Relaxed structures: P-3m1 La2O2Se(0001) on Pnma SnSe(100)

4 cells of La2O2Se(0001) on 3 of SnSe(100), with [11-20] along [010]; the film is strained by +0.9% and −2.0% in the plane and +0.6% along its normal. The learned potential PET-MAD placed the film on the substrate, for up to three pairs of terminations. DFT then relaxed up to 6 Å on each side of the interface, with the rest of the substrate held and the rest of the film rigid, and the same atoms of each slab alone.

The interface (24 La, 24 O, 36 Se and 24 Sn atoms), relaxed in r2SCAN+rVV10:
108
Lattice="4.1122 0 0 0 13.8242 0 0 0 56" pbc="T T F"
Sn 3.068 4.126 6.67
Sn 3.068 8.734 6.67
Sn 3.068 13.342 6.67
Se 1.012 2.27 6.975
Se 1.012 6.878 6.975
Se 1.012 11.486 6.975
Se 3.067 4.575 9.372
Se 3.067 9.184 9.372
Se 3.067 13.792 9.372
Sn 1.01 1.81 9.675
Sn 1.01 6.418 9.675
Sn 1.01 11.026 9.675
Sn 3.084 2.869 12.434
Sn 3.084 7.477 12.434
Sn 3.084 12.085 12.434
Se 1.028 0.089 12.77
Se 1.028 4.697 12.77
Se 1.028 9.305 12.77
Se 3.084 2.393 15.159
Se 3.084 7.001 15.159
Se 3.084 11.609 15.159
Sn 1.028 0.565 15.494
Sn 1.028 5.173 15.494
Sn 1.028 9.781 15.494
Sn 3.084 4.043 18.177
Sn 3.084 8.651 18.177
Sn 3.084 13.259 18.177
Se 1.028 2.216 18.512
Se 1.028 6.824 18.512
Se 1.028 11.432 18.512
Se 3.084 4.519 20.902
Se 3.084 9.128 20.902
Se 3.084 13.736 20.902
Sn 1.028 1.739 21.237
Sn 1.028 6.347 21.237
Sn 1.028 10.955 21.237
Sn 3.085 7.65 23.772
Sn 3.084 2.731 24.036
Se 1.028 9.445 24.069
Sn 3.085 11.911 24.247
Se 1.028 4.602 24.251
Se 1.028 0.004 24.459
Se 3.087 7.096 26.521
Se 3.083 2.396 26.812
Sn 1.032 5.278 26.818
Se 3.086 11.525 27.007
Sn 1.026 0.555 27.076
Sn 1.026 9.599 27.169
O 1.018 9.71 29.424
O 1.018 2.889 29.773
O 3.072 6.309 29.789
O 3.074 13.303 29.786
La 1.017 12.187 30.134
La 3.074 1.77 30.237
La 3.074 8.539 30.229
La 1.017 5.137 30.314
Se 3.073 10.929 32.215
Se 1.017 0.568 32.308
Se 1.017 7.524 32.297
Se 3.073 4.036 32.355
La 3.073 13.265 34.349
La 1.017 2.885 34.369
La 3.073 6.351 34.376
La 1.017 9.82 34.355
O 3.073 1.764 34.998
O 1.017 5.22 34.998
O 3.073 8.676 34.998
O 1.017 12.132 34.998
O 1.014 2.884 36.776
O 3.07 6.341 36.776
O 1.014 9.797 36.776
O 3.07 13.253 36.776
La 3.073 1.75 37.411
La 1.016 5.206 37.411
La 3.073 8.662 37.411
La 1.016 12.118 37.411
Se 1.016 0.596 39.484
Se 3.072 4.052 39.484
Se 1.016 7.508 39.484
Se 3.072 10.964 39.484
La 1.017 2.898 41.558
La 3.073 6.354 41.558
La 1.017 9.81 41.558
La 3.073 13.266 41.558
O 3.073 1.764 42.194
O 1.017 5.22 42.194
O 3.073 8.676 42.194
O 1.017 12.132 42.194
O 1.014 2.884 43.971
O 3.07 6.341 43.971
O 1.014 9.797 43.971
O 3.07 13.253 43.971
La 3.073 1.75 44.607
La 1.016 5.206 44.607
La 3.073 8.662 44.607
La 1.016 12.118 44.607
Se 1.015 0.609 46.689
Se 3.071 4.065 46.689
Se 1.015 7.521 46.689
Se 3.071 10.977 46.689
La 1.017 2.925 48.777
La 3.073 6.381 48.777
La 1.017 9.837 48.777
La 3.073 13.293 48.777
O 3.076 1.768 49.333
O 1.02 5.224 49.333
O 3.076 8.68 49.333
O 1.02 12.136 49.333

The strained slab of P-3m1 La2O2Se(0001) alone (24 La, 24 O and 12 Se atoms), relaxed in r2SCAN+rVV10:
60
Lattice="4.1122 0 0 0 13.8242 0 0 0 33.6" pbc="T T F"
O 1.017 2.89 6.973
O 3.075 6.347 6.973
O 1.016 9.803 6.973
O 3.073 13.259 6.973
La 3.073 1.74 7.538
La 1.017 5.196 7.538
La 3.074 8.652 7.538
La 1.017 12.108 7.538
Se 1.018 0.597 9.604
Se 3.074 4.053 9.604
Se 1.018 7.509 9.604
Se 3.074 10.965 9.604
La 1.018 2.91 11.672
La 3.074 6.366 11.672
La 1.018 9.822 11.672
La 3.074 13.278 11.672
O 3.076 1.777 12.31
O 1.02 5.234 12.31
O 3.076 8.69 12.31
O 1.02 12.146 12.31
O 1.017 2.898 14.088
O 3.073 6.354 14.088
O 1.017 9.81 14.088
O 3.073 13.267 14.088
La 3.075 1.764 14.723
La 1.019 5.22 14.723
La 3.075 8.676 14.723
La 1.019 12.132 14.723
Se 1.019 0.61 16.796
Se 3.075 4.066 16.796
Se 1.019 7.522 16.796
Se 3.075 10.978 16.796
La 1.02 2.912 18.87
La 3.076 6.368 18.87
La 1.02 9.824 18.87
La 3.076 13.28 18.87
O 3.076 1.777 19.505
O 1.02 5.234 19.505
O 3.076 8.69 19.505
O 1.02 12.146 19.505
O 1.017 2.898 21.283
O 3.073 6.354 21.283
O 1.017 9.81 21.283
O 3.073 13.267 21.283
La 3.075 1.764 21.919
La 1.019 5.22 21.919
La 3.075 8.676 21.919
La 1.019 12.132 21.919
Se 1.018 0.623 24.001
Se 3.074 4.079 24.001
Se 1.018 7.535 24.001
Se 3.074 10.991 24.001
La 1.02 2.939 26.089
La 3.076 6.395 26.089
La 1.02 9.851 26.089
La 3.076 13.307 26.089
O 3.079 1.782 26.644
O 1.023 5.238 26.644
O 3.079 8.694 26.644
O 1.023 12.15 26.644
